Relaxed surfaces of CuSc2Ti5O14 (P-1)

Miller indices refer to the conventional cell with roughly a = 7.8 Å, b = 7.8 Å, c = 9.6 Å, alpha = 88.5°, beta = 105.8°, gamma = 66.8°. A slab's termination, or an adsorbate's site, needn't be the most stable one. Unless it was free, the lattice is the bulk crystal's, which may come from another functional.

A (01-2) slab with CO added as an adsorbate (CCu6O85Sc12Ti30, net moment 6 μB), relaxed in r2SCAN+U with the first 44 atoms held:
134
Lattice="7.8666 0 0 -3.1553 18.1639 0 0 0 24.7997" pbc="T T F"
O 4.916 6.172 6.203
O 7.022 0.96 6.437
O 2.08 3.575 6.42
O 3.019 11.44 6.371
Cu 4.391 12.691 6.393
O -2.18 14.023 6.39
O 1.007 16.302 6.353
O -0.1 8.778 6.452
O 7.144 3.81 7.035
O 1.882 6.48 7.014
Sc 3.801 7.363 7.109
O 3.065 14.186 7.059
O -2.092 16.829 7.084
Sc -0.231 17.681 7.066
O 4.218 1.155 7.196
Ti 6.037 2.265 7.2
O 4.988 9.124 7.199
O 0.101 11.568 7.155
Ti 0.994 4.765 7.259
Ti 1.733 12.458 7.349
Ti -1.122 9.985 7.374
Ti 4.729 15.265 7.425
O 5.392 11.515 7.641
O 1.654 1.101 7.718
O 4.544 3.519 7.675
Sc 5.682 5.253 7.671
Ti 2.877 2.672 7.824
Ti 0.791 7.908 7.791
O 2.426 8.971 7.76
Ti 1.766 15.585 7.754
Ti 0.037 0.11 7.885
O -0.369 6.312 7.925
O 0.682 13.988 7.862
O 3.402 16.638 7.867
Ti 3.721 10.297 7.955
Sc -1.137 13.089 8.012
O 6.46 1.518 8.805
O 1.673 4.06 8.784
O 4.479 6.557 8.827
O 2.478 11.748 8.789
O 0.573 16.991 8.793
Cu 4.88 0.378 8.855
O -0.461 9.32 8.868
O -2.444 14.543 8.911
Cu -0.193 6.056 9.795
O -2.91 17.979 9.78
O 3.098 2.315 9.899
O 6.153 4.893 9.872
O 0.997 7.573 9.857
O 4.111 10.026 9.855
O -0.934 12.739 10.037
O 2.046 15.29 9.999
Ti 4.728 6.225 10.628
O 5.086 0.075 10.727
Ti 1.903 3.666 10.786
O 6.105 7.865 10.817
Sc 2.783 11.413 10.761
Ti -2.015 14.101 10.796
Ti 0.845 16.526 10.809
Sc 6.939 1.112 10.878
O 0.243 2.772 10.866
O 3.17 5.201 10.859
Ti -0.149 8.965 10.884
O 1.008 10.469 10.948
O -0.801 15.589 10.866
O 4.121 13.009 10.97
O 0.586 5.154 11.33
O 5.509 2.578 11.436
O 3.695 7.691 11.357
Ti 4.852 9.194 11.418
O 1.536 12.96 11.445
O 4.464 15.392 11.437
Sc -2.232 17.055 11.428
Ti 3.865 1.637 11.489
Ti 6.722 4.069 11.506
Sc 1.921 6.749 11.537
O -1.405 10.297 11.482
Ti 2.804 14.497 11.514
O -0.377 18.088 11.57
Ti -0.023 11.94 11.671
O 2.661 2.869 12.3
O 5.647 5.433 12.264
O 0.581 8.127 12.448
O 3.711 10.591 12.448
O -1.448 13.272 12.43
O 1.609 15.852 12.4
O 7.618 0.188 12.523
Cu 4.9 12.108 12.508
O 7.157 3.634 13.393
O 5.162 8.826 13.431
Cu -0.165 17.785 13.442
O 4.142 1.169 13.495
O 2.218 6.409 13.511
O 0.221 11.608 13.473
O 3.032 14.108 13.517
O -1.745 16.648 13.493
Sc 5.843 5.076 14.291
Ti 0.981 7.855 14.348
O 1.302 1.53 14.43
O 4.027 4.174 14.419
O 5.074 11.851 14.381
Ti 4.679 18.081 14.424
Ti 2.939 2.584 14.528
O 2.273 9.191 14.534
Ti 3.906 10.255 14.507
Ti 1.835 15.506 14.484
Sc -0.974 12.916 14.634
O 0.164 14.65 14.64
O 3.056 17.072 14.589
O -0.66 6.611 14.716
Ti -0.001 2.94 14.88
Ti 2.936 5.674 14.945
Ti 5.808 8.161 14.93
Ti 3.712 13.4 15.038
O -0.294 9.025 15.099
Ti -1.33 15.904 15.097
O 0.494 17.017 15.104
Sc 4.948 0.498 15.225
O 6.809 1.355 15.223
O 1.654 3.984 15.195
O 4.595 6.578 15.153
Sc 0.896 10.791 15.18
O 2.818 11.679 15.282
O -2.439 14.357 15.264
O 4.799 9.375 15.847
O 3.7 1.871 15.936
O 6.863 4.146 15.917
O 1.691 6.75 15.932
O 2.632 14.593 15.883
O -2.309 17.215 15.864
O -0.215 11.984 16.098
Cu 0.174 5.624 16.22
C 0.34 5.369 18.112
O 0.421 5.189 19.219

A (01-2) slab with CO added as an adsorbate (CCu6O85Sc12Ti30, net moment 4 μB), relaxed in r2SCAN+U with the first 44 atoms held:
134
Lattice="7.8666 0 0 -3.1553 18.1639 0 0 0 24.7997" pbc="T T F"
O 4.916 6.172 6.203
O 7.022 0.96 6.437
O 2.08 3.575 6.42
O 3.019 11.44 6.371
Cu 4.391 12.691 6.393
O -2.18 14.023 6.39
O 1.007 16.302 6.353
O -0.1 8.778 6.452
O 7.144 3.81 7.035
O 1.882 6.48 7.014
Sc 3.801 7.363 7.109
O 3.065 14.186 7.059
O -2.092 16.829 7.084
Sc -0.231 17.681 7.066
O 4.218 1.155 7.196
Ti 6.037 2.265 7.2
O 4.988 9.124 7.199
O 0.101 11.568 7.155
Ti 0.994 4.765 7.259
Ti 1.733 12.458 7.349
Ti -1.122 9.985 7.374
Ti 4.729 15.265 7.425
O 5.392 11.515 7.641
O 1.654 1.101 7.718
O 4.544 3.519 7.675
Sc 5.682 5.253 7.671
Ti 2.877 2.672 7.824
Ti 0.791 7.908 7.791
O 2.426 8.971 7.76
Ti 1.766 15.585 7.754
Ti 0.037 0.11 7.885
O -0.369 6.312 7.925
O 0.682 13.988 7.862
O 3.402 16.638 7.867
Ti 3.721 10.297 7.955
Sc -1.137 13.089 8.012
O 6.46 1.518 8.805
O 1.673 4.06 8.784
O 4.479 6.557 8.827
O 2.478 11.748 8.789
O 0.573 16.991 8.793
Cu 4.88 0.378 8.855
O -0.461 9.32 8.868
O -2.444 14.543 8.911
Cu -0.216 6.102 9.821
O -2.905 17.98 9.78
O 3.096 2.324 9.896
O 6.149 4.924 9.9
O 1.003 7.574 9.889
O 4.102 10.025 9.857
O -0.947 12.741 10.038
O 2.024 15.286 9.992
Ti 4.712 6.265 10.636
O 5.098 0.097 10.743
Ti 1.847 3.753 10.708
O 6.096 7.851 10.846
Sc 2.764 11.42 10.762
Ti -2.046 14.086 10.793
Ti 0.803 16.51 10.808
Sc 6.966 1.129 10.859
O 0.23 2.814 10.851
O 3.13 5.219 10.866
Ti -0.141 8.972 10.887
O 0.987 10.484 10.941
O -0.816 15.578 10.887
O 4.107 13.013 10.963
Ti 3.89 1.543 11.404
O 5.498 2.576 11.42
O 0.565 5.179 11.351
O 3.683 7.698 11.384
Ti 4.844 9.226 11.441
O 4.443 15.405 11.407
Ti 6.666 4.068 11.534
O -1.417 10.296 11.476
O 1.52 12.964 11.458
Ti 2.788 14.513 11.517
Sc -2.239 17.055 11.459
O -0.366 18.073 11.511
Sc 1.917 6.759 11.658
Ti -0.038 11.954 11.693
O 2.612 2.895 12.259
O 5.541 5.385 12.297
O 3.682 10.609 12.439
O -1.472 13.277 12.429
O 1.614 15.85 12.392
O 7.64 0.251 12.508
O 0.61 8.184 12.463
Cu 4.859 12.132 12.52
O 7.137 3.673 13.419
O 5.137 8.898 13.447
Cu -0.08 17.597 13.392
O 4.123 1.303 13.513
O 0.19 11.617 13.489
O 3.033 14.128 13.522
O -1.927 16.62 13.535
O 2.194 6.424 13.655
Ti 2.724 2.553 14.048
Sc 5.941 5.223 14.31
Ti 0.925 7.893 14.37
O 5.033 11.892 14.387
Ti 4.657 18.046 14.408
O 1.33 1.489 14.457
O -0.729 6.785 14.492
Ti 3.856 10.286 14.535
Ti 1.766 15.526 14.496
O 2.232 9.247 14.55
Sc -1.023 12.946 14.637
O 0.112 14.684 14.567
O 3.01 17.149 14.552
O 4.258 3.898 14.729
Ti -0.037 3.004 14.929
O 1.748 3.955 14.877
Ti 5.798 8.23 14.938
O 4.588 6.597 15.146
Ti 3.686 13.441 15.058
Ti -1.369 15.946 15.112
Sc 4.945 0.521 15.159
O 6.8 1.394 15.195
Ti 2.867 5.792 15.231
O -0.318 9.085 15.177
Sc 0.87 10.843 15.229
O 0.518 17.023 15.185
O 2.786 11.733 15.31
O -2.465 14.383 15.317
O 4.738 9.424 15.866
O 2.578 14.643 15.885
O -2.336 17.264 15.888
C 3.988 3.503 16.003
O 6.957 4.213 15.964
O 3.922 2.226 16.137
O 1.672 6.848 16.077
O -0.242 12.06 16.111
Cu 0.3 5.598 16.269
O 3.66 4.383 16.808

A (01-2) slab with CO added as an adsorbate (CCu6O85Sc12Ti30, net moment 6 μB), relaxed in r2SCAN+U with the first 44 atoms held:
134
Lattice="7.8666 0 0 -3.1553 18.1639 0 0 0 24.7997" pbc="T T F"
O 4.916 6.172 6.203
O 7.022 0.96 6.437
O 2.08 3.575 6.42
O 3.019 11.44 6.371
Cu 4.391 12.691 6.393
O -2.18 14.023 6.39
O 1.007 16.302 6.353
O -0.1 8.778 6.452
O 7.144 3.81 7.035
O 1.882 6.48 7.014
Sc 3.801 7.363 7.109
O 3.065 14.186 7.059
O -2.092 16.829 7.084
Sc -0.231 17.681 7.066
O 4.218 1.155 7.196
Ti 6.037 2.265 7.2
O 4.988 9.124 7.199
O 0.101 11.568 7.155
Ti 0.994 4.765 7.259
Ti 1.733 12.458 7.349
Ti -1.122 9.985 7.374
Ti 4.729 15.265 7.425
O 5.392 11.515 7.641
O 1.654 1.101 7.718
O 4.544 3.519 7.675
Sc 5.682 5.253 7.671
Ti 2.877 2.672 7.824
Ti 0.791 7.908 7.791
O 2.426 8.971 7.76
Ti 1.766 15.585 7.754
Ti 0.037 0.11 7.885
O -0.369 6.312 7.925
O 0.682 13.988 7.862
O 3.402 16.638 7.867
Ti 3.721 10.297 7.955
Sc -1.137 13.089 8.012
O 6.46 1.518 8.805
O 1.673 4.06 8.784
O 4.479 6.557 8.827
O 2.478 11.748 8.789
O 0.573 16.991 8.793
Cu 4.88 0.378 8.855
O -0.461 9.32 8.868
O -2.444 14.543 8.911
Cu -0.192 6.055 9.794
O -2.91 17.979 9.78
O 3.098 2.315 9.899
O 6.154 4.893 9.872
O 0.997 7.573 9.856
O 4.112 10.026 9.855
O -0.934 12.739 10.037
O 2.046 15.29 9.999
Ti 4.728 6.223 10.628
O 5.087 0.074 10.727
Ti 1.903 3.664 10.785
O 6.106 7.865 10.817
Sc 2.784 11.413 10.761
Ti -2.015 14.1 10.797
Ti 0.846 16.525 10.808
Sc 6.939 1.112 10.877
O 0.243 2.772 10.866
O 3.171 5.2 10.859
Ti -0.148 8.964 10.885
O 1.009 10.469 10.947
O -0.8 15.588 10.866
O 4.122 13.008 10.97
O 0.586 5.154 11.329
O 5.509 2.577 11.435
O 3.695 7.69 11.356
Ti 4.853 9.194 11.417
O 1.536 12.96 11.444
O 4.465 15.392 11.436
Sc -2.231 17.054 11.427
Ti 3.865 1.636 11.49
Ti 6.723 4.068 11.506
Sc 1.921 6.749 11.537
O -1.404 10.297 11.482
Ti 2.804 14.497 11.514
O -0.377 18.088 11.568
Ti -0.023 11.939 11.669
O 2.662 2.868 12.3
O 5.648 5.433 12.264
O 0.582 8.125 12.448
O 3.71 10.59 12.448
O -1.448 13.271 12.43
O 1.61 15.851 12.4
O 7.618 0.187 12.523
Cu 4.899 12.108 12.509
O 7.158 3.633 13.393
O 5.161 8.827 13.431
Cu -0.165 17.784 13.441
O 4.143 1.168 13.493
O 2.218 6.407 13.51
O 0.222 11.608 13.472
O 3.034 14.107 13.516
O -1.746 16.647 13.493
Sc 5.845 5.075 14.292
O 1.303 1.529 14.429
O 4.03 4.173 14.419
Ti 0.981 7.853 14.351
O 5.075 11.849 14.381
Ti 4.678 18.079 14.423
Ti 2.941 2.583 14.528
O 2.274 9.191 14.534
Ti 3.906 10.254 14.504
Ti 1.834 15.504 14.482
Sc -0.974 12.915 14.633
O 0.165 14.648 14.637
O 3.057 17.071 14.588
O -0.658 6.609 14.719
Ti 0.003 2.938 14.878
Ti 2.936 5.672 14.944
Ti 5.807 8.161 14.93
Ti 3.713 13.4 15.038
O -0.294 9.024 15.097
Ti -1.329 15.904 15.097
O 0.495 17.015 15.104
Sc 4.949 0.496 15.224
O 6.81 1.353 15.222
O 1.657 3.982 15.192
O 4.597 6.578 15.151
Sc 0.896 10.79 15.178
O 2.818 11.679 15.279
O -2.438 14.356 15.264
O 4.799 9.374 15.847
O 3.701 1.869 15.935
O 6.864 4.143 15.918
O 1.693 6.752 15.928
O 2.632 14.591 15.883
O -2.308 17.213 15.864
O -0.214 11.983 16.097
Cu 0.174 5.627 16.221
C 0.356 5.276 18.089
O 0.412 4.983 19.173

A (01-2) slab with H2O added as an adsorbate (Cu6H2O85Sc12Ti30, net moment 6 μB), relaxed in r2SCAN+U with the first 44 atoms held:
135
Lattice="7.8666 0 0 -3.1553 18.1639 0 0 0 24.7997" pbc="T T F"
O 4.916 6.172 6.203
O 7.022 0.96 6.437
O 2.08 3.575 6.42
O 3.019 11.44 6.371
Cu 4.391 12.691 6.393
O -2.18 14.023 6.39
O 1.007 16.302 6.353
O -0.1 8.778 6.452
O 7.144 3.81 7.035
O 1.882 6.48 7.014
Sc 3.801 7.363 7.109
O 3.065 14.186 7.059
O -2.092 16.829 7.084
Sc -0.231 17.681 7.066
O 4.218 1.155 7.196
Ti 6.037 2.265 7.2
O 4.988 9.124 7.199
O 0.101 11.568 7.155
Ti 0.994 4.765 7.259
Ti 1.733 12.458 7.349
Ti -1.122 9.985 7.374
Ti 4.729 15.265 7.425
O 5.392 11.515 7.641
O 1.654 1.101 7.718
O 4.544 3.519 7.675
Sc 5.682 5.253 7.671
Ti 2.877 2.672 7.824
Ti 0.791 7.908 7.791
O 2.426 8.971 7.76
Ti 1.766 15.585 7.754
Ti 0.037 0.11 7.885
O -0.369 6.312 7.925
O 0.682 13.988 7.862
O 3.402 16.638 7.867
Ti 3.721 10.297 7.955
Sc -1.137 13.089 8.012
O 6.46 1.518 8.805
O 1.673 4.06 8.784
O 4.479 6.557 8.827
O 2.478 11.748 8.789
O 0.573 16.991 8.793
Cu 4.88 0.378 8.855
O -0.461 9.32 8.868
O -2.444 14.543 8.911
Cu -0.19 6.049 9.796
O -2.897 17.969 9.795
O 3.095 2.312 9.912
O 6.15 4.893 9.878
O 0.991 7.573 9.864
O 4.105 10.027 9.855
O -0.929 12.743 10.025
O 2.045 15.288 9.977
Ti 4.723 6.223 10.63
O 5.083 0.082 10.722
Ti 1.904 3.665 10.792
O 6.099 7.866 10.826
Sc 2.77 11.414 10.756
Ti -2.018 14.127 10.778
Ti 0.849 16.545 10.799
Sc 6.949 1.108 10.871
O 0.241 2.777 10.867
O 3.162 5.207 10.864
Ti -0.161 8.961 10.885
O 0.994 10.476 10.931
O 4.107 13.015 10.939
O -0.794 15.593 10.883
O 0.581 5.159 11.342
O 5.508 2.572 11.448
O 3.69 7.694 11.357
Ti 4.841 9.199 11.421
O 1.524 12.964 11.441
O 4.478 15.396 11.433
Ti 3.862 1.639 11.513
Ti 6.717 4.066 11.518
O -1.417 10.301 11.468
Ti 2.81 14.494 11.481
Sc -2.217 17.061 11.491
Sc 1.913 6.756 11.553
Ti -0.036 11.937 11.637
O -0.362 18.08 11.611
O 2.664 2.879 12.311
O 5.637 5.431 12.27
O 3.681 10.594 12.443
O -1.48 13.253 12.39
O 1.665 15.889 12.359
O 7.623 0.21 12.532
O 0.58 8.156 12.458
Cu 4.863 12.108 12.484
O 7.15 3.633 13.399
O 5.149 8.863 13.439
O 4.131 1.176 13.526
O 2.225 6.463 13.528
O 0.185 11.605 13.463
O 3.038 14.111 13.485
Cu -0.203 17.805 13.512
O -1.766 16.699 13.61
Sc 5.846 5.099 14.3
O 0.128 14.696 14.343
O 4.024 4.208 14.441
Ti 0.963 7.913 14.368
O 5.044 11.88 14.364
Ti 1.764 15.505 14.385
Ti 4.674 18.019 14.42
O 1.327 1.552 14.463
Ti 3.88 10.291 14.512
Sc -1.023 12.99 14.496
Ti 2.952 2.598 14.569
O 2.231 9.265 14.559
O 3.068 17.079 14.562
O -0.697 6.695 14.675
Ti -0.02 2.903 14.884
Ti 5.807 8.214 14.939
Ti 2.965 5.733 14.96
Ti 3.67 13.443 15.037
O -0.308 9.101 15.133
Sc 4.961 0.495 15.242
O 6.814 1.345 15.231
O 4.6 6.622 15.163
Sc 0.856 10.893 15.202
O 0.516 16.998 15.166
O 1.648 4.012 15.257
O 2.792 11.722 15.293
O -2.475 14.371 15.266
Ti -1.319 15.9 15.32
O 2.512 14.595 15.847
O 6.894 4.164 15.912
Cu 0.32 5.496 15.905
O 1.678 6.766 15.936
O 4.773 9.424 15.852
O 3.728 1.884 15.961
O -2.343 17.204 15.952
O -0.165 12.259 16.069
H -0.332 13.889 16.853
O -0.389 14.873 17.03
H 0.542 15.111 17.146

A (01-2) slab with H2O added as an adsorbate (Cu6H2O85Sc12Ti30, net moment 6 μB), relaxed in r2SCAN+U with the first 44 atoms held:
135
Lattice="7.8666 0 0 -3.1553 18.1639 0 0 0 24.7997" pbc="T T F"
O 4.916 6.172 6.203
O 7.022 0.96 6.437
O 2.08 3.575 6.42
O 3.019 11.44 6.371
Cu 4.391 12.691 6.393
O -2.18 14.023 6.39
O 1.007 16.302 6.353
O -0.1 8.778 6.452
O 7.144 3.81 7.035
O 1.882 6.48 7.014
Sc 3.801 7.363 7.109
O 3.065 14.186 7.059
O -2.092 16.829 7.084
Sc -0.231 17.681 7.066
O 4.218 1.155 7.196
Ti 6.037 2.265 7.2
O 4.988 9.124 7.199
O 0.101 11.568 7.155
Ti 0.994 4.765 7.259
Ti 1.733 12.458 7.349
Ti -1.122 9.985 7.374
Ti 4.729 15.265 7.425
O 5.392 11.515 7.641
O 1.654 1.101 7.718
O 4.544 3.519 7.675
Sc 5.682 5.253 7.671
Ti 2.877 2.672 7.824
Ti 0.791 7.908 7.791
O 2.426 8.971 7.76
Ti 1.766 15.585 7.754
Ti 0.037 0.11 7.885
O -0.369 6.312 7.925
O 0.682 13.988 7.862
O 3.402 16.638 7.867
Ti 3.721 10.297 7.955
Sc -1.137 13.089 8.012
O 6.46 1.518 8.805
O 1.673 4.06 8.784
O 4.479 6.557 8.827
O 2.478 11.748 8.789
O 0.573 16.991 8.793
Cu 4.88 0.378 8.855
O -0.461 9.32 8.868
O -2.444 14.543 8.911
Cu -0.187 6.049 9.794
O -2.902 17.977 9.774
O 3.103 2.31 9.92
O 6.153 4.893 9.877
O 0.997 7.573 9.859
O 4.11 10.025 9.855
O -0.936 12.741 10.038
O 2.052 15.294 9.991
Ti 4.728 6.219 10.629
O 5.089 0.071 10.727
Ti 1.917 3.651 10.788
O 6.108 7.865 10.826
Sc 2.779 11.41 10.761
Ti -2.017 14.105 10.796
Ti 0.846 16.536 10.804
Sc 6.937 1.124 10.855
O 0.247 2.774 10.859
O 3.172 5.199 10.858
Ti -0.148 8.96 10.886
O 1.005 10.471 10.946
O -0.803 15.596 10.858
O 4.116 13.012 10.96
O 0.584 5.156 11.334
O 3.698 7.689 11.359
Ti 4.851 9.195 11.42
O 1.532 12.959 11.436
O 4.466 15.397 11.448
Sc -2.219 17.058 11.417
Ti 3.871 1.639 11.544
O 5.514 2.571 11.457
Ti 6.73 4.073 11.515
Sc 1.922 6.745 11.543
O -1.405 10.299 11.479
Ti 2.802 14.49 11.498
O -0.361 18.083 11.605
Ti -0.03 11.936 11.667
O 2.664 2.875 12.316
O 5.638 5.42 12.273
O 3.703 10.596 12.447
O -1.459 13.273 12.427
O 1.591 15.825 12.385
O 7.638 0.212 12.491
O 0.594 8.136 12.451
Cu 4.886 12.114 12.505
O 7.175 3.631 13.392
O 5.158 8.849 13.435
O 2.227 6.41 13.514
O 0.214 11.616 13.473
O 3.007 14.09 13.515
O -1.769 16.679 13.518
Cu -0.178 17.817 13.495
O 4.137 1.176 13.566
Sc 5.849 5.066 14.302
Ti 0.982 7.863 14.354
O 5.05 11.874 14.381
Ti 1.788 15.505 14.428
O 3.007 17.077 14.448
Ti 4.614 18.058 14.354
O 1.319 1.516 14.455
O 4.036 4.159 14.465
O 2.273 9.204 14.547
Ti 3.904 10.262 14.514
Ti 2.977 2.543 14.584
Sc -0.995 12.924 14.625
O 0.125 14.663 14.605
O -0.687 6.651 14.669
Ti -0.001 2.895 14.873
Ti 5.82 8.177 14.926
Ti 2.971 5.691 14.951
Ti 3.684 13.416 15.046
O 4.604 6.591 15.143
O -0.288 9.042 15.101
Ti -1.373 15.923 15.12
O 6.794 1.331 15.19
Sc 0.89 10.809 15.188
O 0.454 17.003 15.156
O 1.65 3.98 15.252
O 2.808 11.703 15.3
O -2.459 14.363 15.278
Sc 4.96 0.427 15.435
O 4.8 9.392 15.847
O 6.897 4.128 15.914
Cu 0.326 5.461 15.908
O 1.692 6.724 15.93
O 2.615 14.661 15.875
O -2.453 17.169 15.887
O 3.698 1.849 16.013
O -0.221 12.011 16.094
H 3.728 17.469 17.006
H 2.516 16.582 17.235
O 2.771 17.516 17.204

A (01-2) slab with H2O added as an adsorbate (Cu6H2O85Sc12Ti30, net moment 6 μB), relaxed in r2SCAN+U with the first 44 atoms held:
135
Lattice="7.8666 0 0 -3.1553 18.1639 0 0 0 24.7997" pbc="T T F"
O 4.916 6.172 6.203
O 7.022 0.96 6.437
O 2.08 3.575 6.42
O 3.019 11.44 6.371
Cu 4.391 12.691 6.393
O -2.18 14.023 6.39
O 1.007 16.302 6.353
O -0.1 8.778 6.452
O 7.144 3.81 7.035
O 1.882 6.48 7.014
Sc 3.801 7.363 7.109
O 3.065 14.186 7.059
O -2.092 16.829 7.084
Sc -0.231 17.681 7.066
O 4.218 1.155 7.196
Ti 6.037 2.265 7.2
O 4.988 9.124 7.199
O 0.101 11.568 7.155
Ti 0.994 4.765 7.259
Ti 1.733 12.458 7.349
Ti -1.122 9.985 7.374
Ti 4.729 15.265 7.425
O 5.392 11.515 7.641
O 1.654 1.101 7.718
O 4.544 3.519 7.675
Sc 5.682 5.253 7.671
Ti 2.877 2.672 7.824
Ti 0.791 7.908 7.791
O 2.426 8.971 7.76
Ti 1.766 15.585 7.754
Ti 0.037 0.11 7.885
O -0.369 6.312 7.925
O 0.682 13.988 7.862
O 3.402 16.638 7.867
Ti 3.721 10.297 7.955
Sc -1.137 13.089 8.012
O 6.46 1.518 8.805
O 1.673 4.06 8.784
O 4.479 6.557 8.827
O 2.478 11.748 8.789
O 0.573 16.991 8.793
Cu 4.88 0.378 8.855
O -0.461 9.32 8.868
O -2.444 14.543 8.911
Cu -0.193 6.055 9.796
O -2.907 17.977 9.782
O 3.096 2.318 9.902
O 6.151 4.896 9.874
O 0.993 7.574 9.858
O 4.11 10.032 9.852
O -0.925 12.743 10.034
O 2.062 15.284 10.031
Ti 4.722 6.228 10.629
O 5.093 0.069 10.727
Ti 1.9 3.671 10.788
O 6.098 7.87 10.818
Sc 2.775 11.426 10.755
Ti -2.013 14.119 10.786
Ti 0.877 16.513 10.814
Sc 6.941 1.11 10.879
O 0.24 2.776 10.869
O 3.161 5.209 10.86
Ti -0.162 8.969 10.88
O 0.997 10.481 10.933
O -0.792 15.591 10.867
O 4.114 13.021 10.956
O 0.58 5.159 11.336
O 5.509 2.575 11.432
O 3.688 7.696 11.352
Ti 4.841 9.202 11.416
Sc -2.215 17.064 11.434
Ti 3.857 1.641 11.493
Ti 6.715 4.066 11.508
Sc 1.913 6.756 11.543
O -1.411 10.298 11.484
O 1.537 12.965 11.472
O 4.48 15.393 11.465
Ti 2.819 14.495 11.587
O -0.367 18.1 11.576
Ti -0.026 11.942 11.657
O 2.662 2.878 12.302
O 5.63 5.429 12.264
O 0.571 8.143 12.446
O 3.682 10.591 12.433
O -1.45 13.269 12.411
O 1.624 15.855 12.426
O 7.624 0.19 12.527
Cu 4.854 12.138 12.494
O 7.141 3.636 13.396
O 5.131 8.839 13.432
Cu -0.14 17.793 13.443
O 4.148 1.191 13.511
O 2.207 6.44 13.52
O 0.223 11.617 13.48
O -1.724 16.672 13.5
O 3.065 14.104 13.599
Sc 5.827 5.091 14.291
Ti 0.945 7.883 14.345
O 5.043 11.859 14.331
O 1.309 1.552 14.439
O 4.007 4.2 14.437
Ti 4.685 18.06 14.424
Ti 2.945 2.589 14.549
O 2.212 9.23 14.534
Ti 3.851 10.289 14.48
Sc -0.993 12.968 14.531
Ti 1.898 15.454 14.501
O 0.213 14.638 14.648
O 3.079 17.061 14.604
O -0.72 6.675 14.667
Ti -0.027 2.915 14.88
Ti 5.778 8.206 14.939
Ti 2.946 5.721 14.959
O -0.328 9.061 15.119
Ti -1.278 15.941 15.106
O 0.509 17.021 15.11
Sc 4.949 0.489 15.235
O 6.808 1.344 15.222
O 4.579 6.614 15.167
Sc 0.822 10.825 15.212
Ti 3.779 13.379 15.235
O -2.392 14.409 15.211
O 1.633 4.003 15.251
O 2.771 11.674 15.314
O 4.753 9.44 15.846
O 3.71 1.875 15.946
O 6.871 4.156 15.912
Cu 0.293 5.491 15.908
O 1.659 6.75 15.933
O -2.287 17.226 15.871
O 2.664 14.594 15.965
O -0.419 11.981 16.093
H -2.071 12.325 16.839
O 4.826 12.494 16.991
H 4.465 11.615 17.166

A (01-2) slab with H2O added as an adsorbate (Cu6H2O85Sc12Ti30, net moment 6 μB), relaxed in r2SCAN+U with the first 44 atoms held:
135
Lattice="7.8666 0 0 -3.1553 18.1639 0 0 0 24.7997" pbc="T T F"
O 4.916 6.172 6.203
O 7.022 0.96 6.437
O 2.08 3.575 6.42
O 3.019 11.44 6.371
Cu 4.391 12.691 6.393
O -2.18 14.023 6.39
O 1.007 16.302 6.353
O -0.1 8.778 6.452
O 7.144 3.81 7.035
O 1.882 6.48 7.014
Sc 3.801 7.363 7.109
O 3.065 14.186 7.059
O -2.092 16.829 7.084
Sc -0.231 17.681 7.066
O 4.218 1.155 7.196
Ti 6.037 2.265 7.2
O 4.988 9.124 7.199
O 0.101 11.568 7.155
Ti 0.994 4.765 7.259
Ti 1.733 12.458 7.349
Ti -1.122 9.985 7.374
Ti 4.729 15.265 7.425
O 5.392 11.515 7.641
O 1.654 1.101 7.718
O 4.544 3.519 7.675
Sc 5.682 5.253 7.671
Ti 2.877 2.672 7.824
Ti 0.791 7.908 7.791
O 2.426 8.971 7.76
Ti 1.766 15.585 7.754
Ti 0.037 0.11 7.885
O -0.369 6.312 7.925
O 0.682 13.988 7.862
O 3.402 16.638 7.867
Ti 3.721 10.297 7.955
Sc -1.137 13.089 8.012
O 6.46 1.518 8.805
O 1.673 4.06 8.784
O 4.479 6.557 8.827
O 2.478 11.748 8.789
O 0.573 16.991 8.793
Cu 4.88 0.378 8.855
O -0.461 9.32 8.868
O -2.444 14.543 8.911
Cu -0.184 6.044 9.793
O -2.895 17.964 9.79
O 3.096 2.314 9.906
O 6.153 4.894 9.874
O 0.994 7.575 9.86
O 4.105 10.03 9.855
O -0.938 12.74 10.036
O 2.043 15.292 9.986
Ti 4.73 6.211 10.628
O 5.086 0.077 10.722
Ti 1.905 3.657 10.786
O 6.106 7.87 10.823
Sc 2.772 11.419 10.757
Ti -2.037 14.16 10.781
Ti 0.842 16.555 10.806
Sc 6.953 1.099 10.863
O 0.244 2.777 10.858
O 3.173 5.205 10.859
Ti -0.161 8.952 10.883
O 0.993 10.481 10.94
O -0.804 15.592 10.884
O 4.099 13.018 10.95
O 0.588 5.158 11.336
O 5.51 2.575 11.434
O 3.698 7.693 11.356
Ti 4.84 9.197 11.414
O 1.512 12.963 11.438
O 4.472 15.4 11.437
Ti 3.867 1.639 11.512
Ti 6.723 4.055 11.514
Sc 1.922 6.748 11.538
O -1.413 10.301 11.473
Ti 2.794 14.502 11.496
Sc -2.217 17.074 11.535
Ti -0.049 11.944 11.599
O -0.36 18.085 11.591
O 2.665 2.882 12.304
O 5.65 5.433 12.266
O 3.686 10.593 12.441
O -1.486 13.272 12.403
O 1.631 15.87 12.372
O 7.606 0.22 12.519
O 0.585 8.14 12.45
Cu 4.862 12.112 12.487
O 7.156 3.625 13.389
O 5.151 8.857 13.436
O 4.139 1.191 13.513
O 2.236 6.449 13.516
O 0.167 11.643 13.476
O 3.032 14.116 13.491
Cu -0.212 17.819 13.504
O -1.765 16.738 13.628
Sc 5.864 5.083 14.292
O 4.043 4.203 14.424
Ti 0.968 7.857 14.354
O 5.071 11.857 14.364
Ti 1.761 15.526 14.417
Ti 4.693 17.981 14.418
O 1.341 1.559 14.456
O 2.239 9.253 14.528
Ti 3.913 10.285 14.505
Sc -1.048 13.059 14.461
O 0.123 14.679 14.452
Ti 2.964 2.591 14.562
O 3.058 17.063 14.552
O -0.678 6.687 14.667
Ti -0.018 2.876 14.873
Ti 2.98 5.71 14.947
Ti 5.813 8.194 14.929
Ti 3.68 13.46 15.041
O -0.289 9.089 15.1
Sc 0.918 10.8 15.058
O 0.523 17.022 15.124
Sc 4.972 0.498 15.228
O 6.817 1.348 15.217
O 4.617 6.612 15.155
O 1.671 4.024 15.254
O 2.79 11.699 15.271
O 5.374 14.341 15.27
Ti -1.278 15.917 15.521
O 4.794 9.411 15.849
O 6.913 4.155 15.905
Cu 0.346 5.471 15.901
O 1.695 6.76 15.921
O 2.523 14.589 15.861
O 3.739 1.886 15.954
O -2.404 17.24 15.968
O -0.193 12.113 16.126
H -0.13 12.636 16.929
O -0.544 15.351 17.107
H 0.402 15.231 17.235
